Relaxed crystal structures

In2Ti6Si2O(PO4)12 (R-3), relaxed in r2SCAN:
{"group": "R-3", "cell": {"a": 8.499, "c": 44.765}, "sites": [["In", "6c", 0, 0, 0.3271], ["Ti", "6c", 0, 0, 0.1563], ["Ti", "6c", 0, 0, 0.2563], ["Ti", "6c", 0, 0, 0.4305], ["Si", "6c", 0, 0, 0.0357], ["P", "18f", 0.0013, 0.2859, 0.7928], ["P", "18f", 0.0008, 0.295, 0.6226], ["O", "3a", 0, 0, 0], ["O", "18f", 0.0005, 0.187, 0.4531], ["O", "18f", 0.0038, 0.1881, 0.5962], ["O", "18f", 0.0167, 0.184, 0.951], ["O", "18f", 0.0316, 0.2016, 0.7637], ["O", "18f", 0.0387, 0.1909, 0.2903], ["O", "18f", 0.0399, 0.2371, 0.6524], ["O", "18f", 0.0578, 0.8479, 0.8675], ["O", "18f", 0.061, 0.8531, 0.1823]]}

Ti4InAlN2 (P-3m1), relaxed in r2SCAN:
{"group": "P-3m1", "cell": {"a": 3.022, "c": 27.671}, "sites": [["Ti", "2d", "1/3", "2/3", 0.0415], ["Ti", "2d", "1/3", "2/3", 0.2022], ["Ti", "2d", "1/3", "2/3", 0.5412], ["Ti", "2d", "1/3", "2/3", 0.7152], ["In", "2d", "1/3", "2/3", 0.3718], ["Al", "2d", "1/3", "2/3", 0.8783], ["N", "1a", 0, 0, 0], ["N", "1b", 0, 0, 0.5], ["N", "2c", 0, 0, 0.244]]}

Ti8In4BN3 (P-3m1), relaxed in r2SCAN:
{"group": "P-3m1", "cell": {"a": 3.125, "c": 28.003}, "sites": [["Ti", "2d", "1/3", "2/3", 0.0426], ["Ti", "2d", "1/3", "2/3", 0.2153], ["Ti", "2d", "1/3", "2/3", 0.5383], ["Ti", "2d", "1/3", "2/3", 0.708], ["In", "2d", "1/3", "2/3", 0.3768], ["In", "2d", "1/3", "2/3", 0.8704], ["B", "1a", 0, 0, 0], ["N", "1b", 0, 0, 0.5], ["N", "2c", 0, 0, 0.2534]]}

Ti4In2CO (P-3m1), relaxed in r2SCAN:
{"group": "P-3m1", "cell": {"a": 3.106, "c": 14.057}, "sites": [["Ti", "2d", "1/3", "2/3", 0.0794], ["Ti", "2d", "1/3", "2/3", 0.4182], ["In", "2d", "1/3", "2/3", 0.7488], ["C", "1a", 0, 0, 0], ["O", "1b", 0, 0, 0.5]]}

In2TiF6 (P-3m1), relaxed in r2SCAN:
{"group": "P-3m1", "cell": {"a": 5.926, "c": 4.758}, "sites": [["In", "2d", "1/3", "2/3", 0.3675], ["Ti", "1a", 0, 0, 0], ["F", "6i", 0.1509, 0.8491, 0.7767]]}

NaInTi(PO4)2(SO4) (Cc), relaxed in r2SCAN:
{"group": "Cc", "cell": {"a": 14.898, "b": 8.581, "c": 8.975, "beta": 123.92}, "sites": [["Na", "4a", 0.0229, 0.1998, 0.0146], ["In", "4a", 0.1447, 0.2354, 0.441], ["Ti", "4a", 0.3645, 0.2508, 0.0583], ["P", "4a", 0.2581, 0.0409, 0.2444], ["P", "4a", 0.396, 0.4071, 0.7542], ["S", "4a", 0.1042, 0.3985, 0.7425], ["O", "4a", 0.0209, 0.3107, 0.7523], ["O", "4a", 0.0915, 0.4346, 0.2571], ["O", "4a", 0.0845, 0.3727, 0.566], ["O", "4a", 0.16, 0.0344, 0.5794], ["O", "4a", 0.2132, 0.1673, 0.3026], ["O", "4a", 0.2105, 0.3404, 0.8923], ["O", "4a", 0.2877, 0.3464, 0.61], ["O", "4a", 0.3272, 0.0826, 0.8918], ["O", "4a", 0.3306, 0.1185, 0.193], ["O", "4a", 0.4155, 0.3764, 0.9418], ["O", "4a", 0.3964, 0.4126, 0.2331], ["O", "4a", 0.4861, 0.3372, 0.7419]]}

Na2InTi(PO4)3 (Cc), relaxed in r2SCAN:
{"group": "Cc", "cell": {"a": 15.174, "b": 8.779, "c": 8.852, "beta": 124.22}, "sites": [["Na", "4a", 0, 0.1023, 0], ["Na", "4a", 0.2434, 0.2603, 0.2363], ["In", "4a", 0.0944, 0.2538, 0.7974], ["Ti", "4a", 0.3874, 0.2431, 0.6828], ["P", "4a", 0.1363, 0.1118, 0.4774], ["P", "4a", 0.3505, 0.4002, 0.0042], ["P", "4a", 0.4871, 0.0468, 0.4928], ["O", "4a", 0.0385, 0.1751, 0.2948], ["O", "4a", 0.0642, 0.3427, 0.9901], ["O", "4a", 0.0494, 0.4579, 0.667], ["O", "4a", 0.1154, 0.1291, 0.6247], ["O", "4a", 0.1534, 0.0588, 0.9723], ["O", "4a", 0.2368, 0.1989, 0.521], ["O", "4a", 0.2507, 0.3326, 0.975], ["O", "4a", 0.3469, 0.4234, 0.5019], ["O", "4a", 0.369, 0.3551, 0.852], ["O", "4a", 0.4002, 0.1431, 0.4896], ["O", "4a", 0.43, 0.0624, 0.8235], ["O", "4a", 0.4438, 0.3482, 0.1909]]}

Ti4InAlN2 (Pmma), relaxed in r2SCAN:
{"group": "Pmma", "cell": {"a": 13.852, "b": 3.022, "c": 10.457}, "sites": [["Ti", "4i", 0.0809, 0, 0.1709], ["Ti", "4i", 0.0837, 0, 0.6621], ["Ti", "4j", 0.0807, 0.5, 0.917], ["Ti", "4j", 0.0848, 0.5, 0.4167], ["In", "2e", 0.25, 0, 0.8266], ["In", "2f", 0.25, 0.5, 0.0941], ["Al", "2e", 0.25, 0, 0.3426], ["Al", "2f", 0.25, 0.5, 0.5743], ["N", "2a", 0, 0, 0], ["N", "2c", 0, 0, 0.5], ["N", "4j", 0.0017, 0.5, 0.7479]]}
